Relaxed structures: amorphous Zr45Y22Al17Ba16 oxide

A learned potential made each cell by melting and quenching, and DFT then relaxed it at 0 K.

A cell of the glass, with its volume free (Al6Ba6O61Y8Zr17), relaxed in r2SCAN+rVV10:
98
Lattice="11.0225 0 0 0 11.0225 0 0 0 11.0225" pbc="T T T"
O 5.39 7.472 0.027
Al 0.159 9.118 0.14
O 7.519 2.202 0.159
Y 8.871 0.48 0.42
O 8.212 6.943 0.533
Y 2.754 7.007 0.476
O 7.186 9.774 0.835
O 2.018 9.043 0.873
O 10.999 10.816 0.905
O 6.455 4.584 0.999
Zr 10.345 6.444 1.075
Zr 6.372 6.521 1.403
O 2.334 0.838 1.616
O 5.009 1.518 1.573
O 1.228 5.817 1.605
O 10.674 8.317 1.79
Y 6.812 2.685 2.215
O 4.246 6.593 2.245
Ba 0.428 3.235 2.312
O 7.882 0.719 2.443
O 4.748 9.553 2.35
Y 1.135 10.155 2.613
O 9.685 5.578 2.789
Zr 6.675 10.1 2.89
O 6.754 7.716 3.026
Zr 3.765 1.253 3.079
O 3.079 3.157 3.193
O 8.753 3.138 3.251
Al 4.593 8.138 3.434
Zr 4.041 4.942 3.513
O 10.963 1.025 3.746
O 5.711 4.026 3.767
Ba 0.739 6.846 4.035
O 5.591 0.663 4.073
O 2.996 8.306 4.231
O 8.342 9.938 4.225
O 2.429 0.044 4.387
Y 8.84 1.199 4.406
Zr 8.903 4.714 4.529
O 5.037 6.648 4.627
O 5.7 9.162 4.714
O 0.509 9.431 4.72
O 9.253 7.314 5.019
O 2.856 5.329 5.108
Zr 6.977 7.509 5.202
Al 0.815 0.713 5.269
O 10.68 4.756 5.379
Zr 9.665 9.18 5.515
Al 2.225 9.495 5.5
O 7.462 5.605 5.708
O 8.306 2.982 5.788
O 1.464 2.19 6.009
Zr 3.802 7.317 6.145
Zr 5.346 10.784 6.059
O 10.127 0.425 6.187
Y 1.457 4.246 6.38
O 7.329 0.417 6.514
O 4.289 1.396 6.468
Ba 5.527 3.997 6.547
O 1.79 7.791 6.462
O 3.769 9.455 6.455
O 7.863 8.73 6.637
O 1.502 10.738 6.828
O 5.669 7.458 7.042
Zr 2.677 1.379 7.641
Zr 8.226 2.092 7.56
O 10.326 8.981 7.558
O 3.748 5.903 7.659
O 3.085 3.369 8.011
Ba 8.978 6.487 7.962
Zr 10.742 10.911 8.127
Zr 7.496 9.944 8.174
O 5.653 10.407 8.208
O 6.699 2.76 8.495
O 9.387 3.52 8.51
O 1.095 5.081 8.509
Y 1.439 8.217 8.556
O 0.665 1.672 8.663
O 8.842 0.449 8.817
Al 2.842 4.928 8.822
O 6.612 5.467 9.012
Zr 5.254 6.91 9.029
O 7.178 8.273 9.313
O 3.379 7.98 9.403
O 3.087 0.858 9.562
O 0.891 10.126 9.634
Zr 0.076 3.565 9.714
Y 7.833 4.049 10.208
O 3.743 5.366 10.222
O 0.427 7.431 10.374
O 9.445 9.38 10.446
Ba 4.6 2.859 10.455
O 1.787 3.075 10.748
Zr 1.349 0.998 10.808
O 9.923 4.829 10.783
Ba 4.506 10.059 10.839
Al 7.985 8.548 10.88
O 10.485 2.052 11.005

A cell of the glass, with its volume free (Al7Ba6O64Y9Zr17), relaxed in r2SCAN+rVV10:
103
Lattice="11.266 0 0 0 11.266 0 0 0 11.266" pbc="T T T"
O 8.177 0.542 0.013
Y 6.919 7.697 0.037
O 10.746 10.862 0.078
O 6.499 2.7 0.236
O 1.829 2.735 0.296
Y 5.94 0.454 0.364
Al 8.431 2.276 0.439
O 1.501 6.403 0.615
O 6.259 5.463 0.739
O 2.11 9.26 0.867
O 10.063 2.162 1.403
O 3.9 7.134 1.426
Ba 10.628 8.192 1.403
Al 10.752 0.528 1.555
O 4.06 1.134 1.605
O 8.159 3.627 1.736
O 3.871 4.114 1.764
Zr 6.003 3.96 2.049
O 7.651 8.292 2.012
Zr 2.428 2.478 2.13
Zr 2.557 5.812 2.246
O 1.065 0.782 2.383
O 6.32 10.84 2.561
O 9.781 10.811 2.666
Al 9.479 3.21 2.792
O 1.387 4.116 2.946
Y 2.307 9.688 3.028
Ba 5.627 7.317 3.246
Zr 5.029 0.882 3.425
O 6.488 2.302 3.439
O 1.597 7.423 3.408
Zr 8.04 9.728 3.351
O 10.052 4.674 3.554
O 6.124 4.933 3.758
O 3.625 2.395 4.085
O 3.516 5.814 4.094
O 9.347 8.341 4.12
O 9.51 2.095 4.165
O 0.57 9.9 4.225
O 3.565 11.065 4.368
O 3.792 8.595 4.537
Zr 10.66 0.233 4.614
Zr 0.357 4.419 4.842
O 8.51 11.121 4.889
O 6.686 9.122 4.992
Zr 7.634 1.747 5.125
Y 4.443 4.294 5.332
Ba 8.279 5.922 5.272
Zr 2.591 7.167 5.275
O 5.793 0.616 5.412
O 0.88 1.234 5.623
Y 10.905 8.396 5.584
O 0.565 6.245 5.66
O 1.939 3.54 5.839
Zr 4.915 9.872 5.779
Zr 2.943 1.395 5.895
O 7.374 3.517 6.177
O 10.496 3.81 6.431
O 10.383 10.464 6.401
O 5.762 5.66 6.614
O 4.452 2.631 6.742
O 3.171 5.875 6.783
O 1.664 8.313 6.854
Y 8.13 9.919 6.88
O 3.356 10.814 6.915
O 9.263 7.876 7.003
O 7.966 1.118 7.081
O 4.51 8.4 7.241
Zr 0.814 2.745 7.477
O 6.098 10.382 7.52
Al 6.639 4.513 7.614
Y 5.793 1.293 7.812
Al 2.32 9.663 7.834
O 2.404 1.767 8.013
Y 8.915 2.903 8
Y 1.12 6.2 8.015
Al 10.696 11.075 8.042
O 8.205 5.237 8.187
Zr 4.581 6.626 8.179
O 10.649 1.551 8.267
O 0.929 10.431 8.513
O 6.758 3.049 8.7
O 0.993 4.174 8.842
O 7.038 8.181 8.845
O 9.238 10.49 8.81
Zr 8.929 7.24 8.964
O 5.643 5.138 9.136
Zr 5.276 9.527 9.21
O 10.855 6.82 9.335
O 2.823 6.354 9.355
O 3.142 9.311 9.4
O 4.945 0.391 9.655
Ba 3.474 3.573 9.794
O 4.873 7.601 10.102
O 8.906 3.237 10.279
Zr 7.198 4.496 10.383
Ba 2.024 0.166 10.58
Al 9.182 10.465 10.565
O 8.416 6.088 10.664
O 8.942 8.709 10.752
Zr 2.95 7.738 11.004
O 6.061 9.695 11.043
Ba 11.048 4.535 11.1

A cell of the glass, with its volume free (Al6Ba6O61Y8Zr17), relaxed in r2SCAN+rVV10:
98
Lattice="11.1461 0 0 0 11.1461 0 0 0 11.1461" pbc="T T T"
Ba 7.927 0.405 0.028
O 7.349 6.129 0.001
Zr 3.986 1.407 0.112
Zr 5.308 6.614 0.189
O 10.429 10.797 0.259
O 8.004 9.013 0.654
Zr 10.487 3.124 0.761
O 2.418 0.189 0.913
O 10.654 5.064 0.92
O 8.61 2.831 1.089
O 4.816 4.903 1.134
O 1.308 8.319 1.175
O 5.623 1.808 1.398
Y 10.37 8.911 1.46
O 3.146 2.704 1.57
Zr 3.047 9.218 1.631
O 5.19 10.035 1.888
O 0.14 1.977 2.097
O 6.059 7.147 2.122
Ba 1.694 5.863 2.208
Ba 8.376 5.427 2.308
Zr 7.059 8.859 2.432
Zr 4.715 3.507 2.692
O 7.636 10.885 2.829
O 3.564 7.684 2.871
Zr 5.831 0.514 2.968
Y 1.98 1.35 3.025
O 8.788 8.001 3.073
O 2.536 10.276 3.285
O 6.173 4.8 3.555
O 3.583 4.996 3.732
O 0.097 8.848 3.703
Ba 9.41 1.3 3.843
O 10.497 5.863 3.86
Zr 4.956 6.552 3.869
O 6.155 2.316 4.023
O 3.612 2.355 4.178
O 6.066 8.524 4.405
Al 1.324 9.834 4.482
O 4.883 0.008 4.64
O 0.643 0.298 4.637
O 8.819 3.693 4.734
O 0.853 3.092 4.82
Zr 10.042 7.633 4.831
Zr 6.92 4.059 5.407
Zr 10.622 4.524 5.409
O 6.582 6.237 5.488
Y 2.768 4.06 5.625
Zr 4.821 1.663 5.83
O 1.256 5.688 5.831
O 3.878 7 5.799
Al 7.046 7.924 5.784
Y 4.442 9.339 5.783
O 8.605 8.612 5.851
O 2.287 9.313 5.884
O 4.961 3.907 6.109
O 0.167 8.115 6.348
O 6.788 2.117 6.439
O 9.564 5.97 6.426
O 9.52 0.546 6.486
Y 0.582 1.416 6.485
O 2.918 1.796 6.755
Zr 1.94 7.321 6.768
O 10.707 3.228 7.178
O 6.017 8.309 7.15
O 5.037 11.105 7.208
Y 5.188 5.934 7.41
Zr 7.909 0.874 7.466
O 7.217 4.828 7.56
O 3.072 4.954 7.746
Al 8.682 5.761 7.927
Ba 10.112 9.298 8.175
Y 3.054 0.146 8.348
O 3.705 8.858 8.259
O 0.728 0.346 8.37
O 7.544 10.475 8.72
Al 10.017 3.064 8.752
O 8.531 7.27 8.77
O 1.465 7.363 8.817
O 8.546 2.08 8.887
Zr 5.706 9.538 8.853
O 9.638 4.754 9.135
Zr 3.265 4.164 9.572
O 4.856 5.559 9.589
Al 2.665 8.399 9.653
O 2.463 1.807 9.879
O 1.91 9.935 9.92
O 4.744 2.805 9.981
O 4.72 10.995 9.997
O 10.923 2.355 10.099
Y 0.014 6.088 10.139
O 6.299 8.166 10.106
Ba 6.968 3.815 10.196
Zr 0.902 0.443 10.5
Al 8.09 7.622 10.49
O 1.882 5 10.649
O 9.907 7.624 10.924
O 3.687 7.94 11.03

A cell of the glass, with its volume free (Al6Ba6O61Y8Zr17), relaxed in r2SCAN+rVV10:
98
Lattice="11.1417 0 0 0 11.1417 0 0 0 11.1417" pbc="T T T"
Zr 6.688 2.112 0.079
O 3.764 4.254 0.062
Ba 1.024 10.538 0.113
O 9.683 0.026 0.166
Al 4.011 0.722 0.163
O 10.487 3.285 0.578
O 2.62 1.478 0.847
O 7.906 9.042 0.924
Zr 5.406 4.85 0.994
Zr 10.211 5.166 1.147
O 5.346 0.965 1.233
O 5.538 6.758 1.283
O 7.799 1.115 1.449
O 7.063 3.709 1.39
Ba 1.984 7.32 1.373
O 4.91 9.325 1.704
O 10.458 7.199 2.026
Zr 6.565 10.611 2.042
Zr 9.635 0.582 2.369
O 0.432 1.136 2.427
Al 2.176 1.165 2.531
O 1.214 4.932 2.627
Zr 8.987 8.455 2.751
O 4.98 4.637 2.992
O 9.571 4.812 3.04
O 10.59 9.854 3.023
O 2.71 10.722 3.071
Al 4.176 9.806 3.249
O 8.238 10.412 3.18
O 3.403 6.588 3.257
O 7.017 8.107 3.336
O 2.679 2.549 3.429
Y 7.756 3.599 3.435
Zr 5.506 6.841 3.609
Zr 2.964 4.565 3.72
O 5.521 10.879 3.734
O 9.126 1.898 3.786
Y 11.069 6.249 4.147
O 1.409 8.149 4.339
Ba 0.163 2.813 4.519
O 4.286 8.545 4.455
O 6.998 5.512 4.573
O 9.327 7.57 4.656
Zr 0.478 9.915 4.918
O 6.413 2.823 4.976
Al 2.935 7.356 4.99
O 1.86 5.714 5.15
Ba 4.129 1.191 5.435
O 4.675 6.235 5.498
Ba 7.271 9.894 5.459
O 1.253 0.468 5.635
O 3.549 3.778 5.609
Zr 5.53 4.315 5.933
O 9.84 5.005 5.855
O 9.82 10.213 5.891
Zr 8.266 6.392 6.037
O 6.779 7.728 6.531
O 3.084 7.621 6.869
O 0.76 9.013 6.877
Ba 7.936 2.088 7.047
O 0.595 3.352 6.985
O 6.206 0.164 7.2
Y 2.29 5.009 7.19
O 7.01 5.05 7.234
O 5.333 2.854 7.461
Al 10.495 4.536 7.458
Zr 5.148 7.173 7.529
Zr 10.415 10.147 7.827
O 3.359 11.118 7.758
Y 1.42 1.486 7.909
O 10.156 0.965 8.022
O 4.336 5.349 8.048
O 9.015 6.614 8.005
O 0.463 5.758 8.066
Zr 2.411 9.155 8.207
O 9.315 3.902 8.628
O 4.638 8.854 8.625
Zr 5.143 10.942 8.747
O 2.602 3.348 8.834
O 1.015 10.588 8.77
Zr 4.561 3.601 9.1
Zr 7.801 5.477 9.189
O 6.287 6.879 9.371
O 9.538 9.163 9.429
Y 10.788 7.01 9.538
O 7.736 1.681 9.684
O 1.603 8.173 9.769
O 4.863 1.616 9.975
O 0.84 1.789 9.982
Y 9.86 2.043 10.007
O 6.301 4.135 10.196
O 6.748 10.244 10.152
O 3.789 10.331 10.527
Al 8.492 9.979 10.64
O 9.032 5.938 10.772
Y 5.597 8.46 10.853
Y 1.633 3.459 11.052
O 0.68 5.627 11.074

A cell of the glass, with its volume free (Al7Ba6O64Y9Zr17), relaxed in r2SCAN+rVV10:
103
Lattice="11.318 0 0 0 11.318 0 0 0 11.318" pbc="T T T"
O 4.95 0.636 0.173
Y 9.357 10.38 0.212
Zr 1.046 7.851 0.373
Zr 3.251 1.592 0.509
O 4.999 5.383 0.452
O 0.144 9.775 0.597
Ba 7.084 3.732 0.679
Y 6.21 10.208 0.809
O 1.318 0.907 0.876
O 10.471 7.103 0.85
O 7.815 0.486 1
O 2.237 6.201 0.969
Al 5.797 6.849 1.053
O 7.501 6.325 1.331
Y 10.771 2.172 1.423
O 8.136 9.022 1.458
O 2.301 8.971 1.666
O 0.657 4.014 1.778
Zr 3.581 4.742 1.779
O 10.393 0.1 2.247
Zr 8.945 7.383 2.242
Zr 1.178 10.576 2.156
O 3.356 2.723 2.303
O 8.914 2.727 2.531
O 4.829 7.172 2.513
O 3.089 0.157 2.645
Al 7.862 1.239 2.572
O 6.407 2.115 2.898
O 5.849 10.161 3.028
O 5.169 4.555 3.067
O 0.59 7.242 3.273
Zr 0.501 5.315 3.357
O 9.723 5.338 3.449
Y 2.819 7.696 3.37
O 2.603 5.366 3.561
O 0.617 2.12 3.747
Al 4.344 10.741 3.701
O 8.294 0.179 3.916
Zr 2.591 1.79 3.948
Al 8.806 3.891 3.906
O 7.702 7.399 3.927
O 9.4 9.117 3.907
Al 10.104 10.739 3.875
O 0.575 10.185 3.99
Y 5.855 6.325 4.341
Zr 5.625 3.078 4.44
Zr 7.342 9.437 4.36
O 4.637 0.926 4.62
O 7.3 4.436 4.586
O 3.395 9.58 4.62
O 3.503 3.19 4.975
Al 11.005 2.05 5.235
O 9.419 2.806 5.177
O 10.438 0.378 5.415
O 0.688 5.066 5.405
O 3.641 6.98 5.374
O 5.932 8.426 5.413
Zr 3.083 5.061 5.693
Ba 9.794 7.16 5.666
O 2.423 0.83 5.915
O 5.104 4.864 5.938
Zr 8.335 1.018 5.965
O 6.673 2.08 6.056
Y 1.107 10.366 6.119
O 7.867 10.342 6.171
Al 4.193 0.824 6.346
Zr 4.212 8.755 6.49
O 0.494 2.632 6.622
O 10.816 9.101 6.951
O 4.718 10.631 7.017
O 2.181 8.691 7.176
Zr 0.284 4.531 7.419
Ba 7.043 4.334 7.54
O 4.226 1.986 7.643
O 2.391 4.756 7.575
O 11.08 6.485 7.76
O 8.902 0.962 7.904
Y 2.082 1.95 8.063
O 9.641 4.127 8.059
O 8.194 7.927 8.059
Y 9.1 9.935 8.085
O 4.909 7.903 8.211
O 0.825 11.309 8.204
Zr 0.651 8.193 8.456
Ba 6.046 0.813 9.031
O 0.635 3.348 9.16
Zr 6.575 8.026 9.27
Zr 9.655 2.505 9.362
Ba 3.782 5.999 9.584
O 6.735 6.094 9.588
O 10.503 9.206 9.624
O 7.72 2.788 9.66
Ba 9.363 6.242 9.901
O 7.506 9.939 9.949
O 2.553 0.918 9.991
O 0.943 6.584 10.014
O 1.79 9.059 10.061
Zr 0.935 10.986 10.153
O 10.436 0.818 10.523
Y 0.937 4.546 11.015
O 10.08 3.605 11.084
O 2.99 3.578 11.231
O 5.689 8.199 11.238

A cell of the glass, with its volume free (Al6Ba6O61Y8Zr17), relaxed in r2SCAN+rVV10:
98
Lattice="11.1648 0 0 0 11.1648 0 0 0 11.1648" pbc="T T T"
Zr 2.256 5.694 0.067
Y 10.009 6.457 0.074
Y 5.656 5.547 0.4
O 3.762 7.002 0.425
O 2.523 9.538 0.479
Ba 3.55 2.245 0.596
Zr 8.255 3.476 0.765
O 6.281 3.423 1.017
O 5.082 9.704 0.998
Y 7.279 9.028 1.195
O 3.757 4.695 1.428
O 9.082 5.077 1.646
O 0.956 6.083 1.614
Y 11.093 1.286 1.785
O 8.885 7.682 1.883
O 9.973 10.601 2.135
O 1.966 0.529 2.195
O 8.948 2.204 2.181
Zr 3.471 10.345 2.184
O 6.198 6.347 2.379
O 4.832 0.88 2.516
O 0.346 3.397 2.534
Ba 0.205 8.604 2.646
Y 3.796 6.578 2.815
O 7.107 10.407 2.924
Al 0.762 5.027 3.105
Zr 8.176 6.206 3.092
O 2.816 8.504 3.073
Ba 5.399 3.432 3.451
Zr 8.891 11.086 3.745
Zr 9.782 3.307 3.918
O 7.781 4.344 3.876
O 10.368 5.592 3.882
O 2.276 5.387 3.98
O 10.406 1.282 4.123
O 3.809 10.462 4.228
Zr 5.709 0.14 4.256
O 7.499 1.055 4.861
O 4.266 7.021 4.891
Ba 1.963 1.359 5.001
O 7.824 7.037 5.071
O 8.957 9.557 5.055
O 0.428 3.515 5.199
Zr 3.242 8.732 5.205
O 4.781 1.631 5.414
O 1.274 9.336 5.463
O 5.975 9.589 5.512
Al 7.523 8.706 5.695
O 9.098 3.243 5.807
O 5.269 4.35 5.918
Ba 10.515 7.312 5.983
Y 7.433 4.907 6.058
Y 3.118 5.469 6.065
O 2.432 7.527 6.89
O 3.544 10.009 6.878
Y 8.234 1.388 6.96
O 3.063 3.418 6.974
Zr 10.896 3.947 6.969
Zr 5.029 2.668 7.144
O 1.083 0.459 7.238
O 0.975 5.55 7.26
O 9.344 5.229 7.427
O 7.452 8.797 7.494
Zr 1.537 9.638 7.536
O 7.05 3.168 7.571
O 6.215 0.685 7.7
Zr 5.389 9.973 7.655
O 11.065 8.548 8.025
O 6.833 5.669 8.09
O 9.776 2.584 8.157
O 9.458 11.119 8.306
Al 1.757 6.722 8.464
O 0.99 3.076 8.593
O 5.126 8.154 8.6
Zr 11.094 1.066 8.746
Al 2.738 3.697 8.731
Zr 8.292 4.208 8.948
O 3.013 5.468 9.027
Zr 7.028 7.365 8.972
O 4.202 2.747 9.169
O 2.34 8.399 9.296
Zr 9.708 9.396 9.499
O 4.6 10.503 9.496
O 8.965 7.512 9.582
O 0.634 10.476 9.565
O 0.8 6.405 10.015
O 8.07 2.559 10.157
Al 0.28 3.408 10.239
O 10.027 4.368 10.372
Ba 6.396 0.81 10.506
Zr 4.3 8.74 10.471
Al 1.281 9.153 10.523
O 7.602 5.269 10.556
O 8.074 9.968 10.582
O 11.158 1.761 10.758
O 1.901 3.769 10.762
O 6.204 7.663 10.855
O 10.885 8.648 11.126
